Relaxed crystal structures

BiSb3Te6 (R-3m), relaxed in HSE06+D3:
{"group": "R-3m", "cell": {"a": 8.473, "c": 29.612}, "sites": [["Bi", "6c", 0, 0, 0.4005], ["Sb", "18h", 0.1657, 0.8343, 0.9341], ["Te", "3a", 0, 0, 0], ["Te", "6c", 0, 0, 0.2121], ["Te", "9e", 0.5, 0, 0], ["Te", "18h", 0.162, 0.838, 0.1238]]}

InSbTe4 (C2/m), relaxed in HSE06+D3:
{"group": "C2/m", "cell": {"a": 12.46, "b": 4.344, "c": 7.128, "beta": 115.55}, "sites": [["In", "2a", 0, 0, 0], ["Sb", "2d", 0, 0.5, 0.5], ["Te", "4i", 0.1566, 0, 0.4746], ["Te", "4i", 0.3543, 0, 0.0365]]}
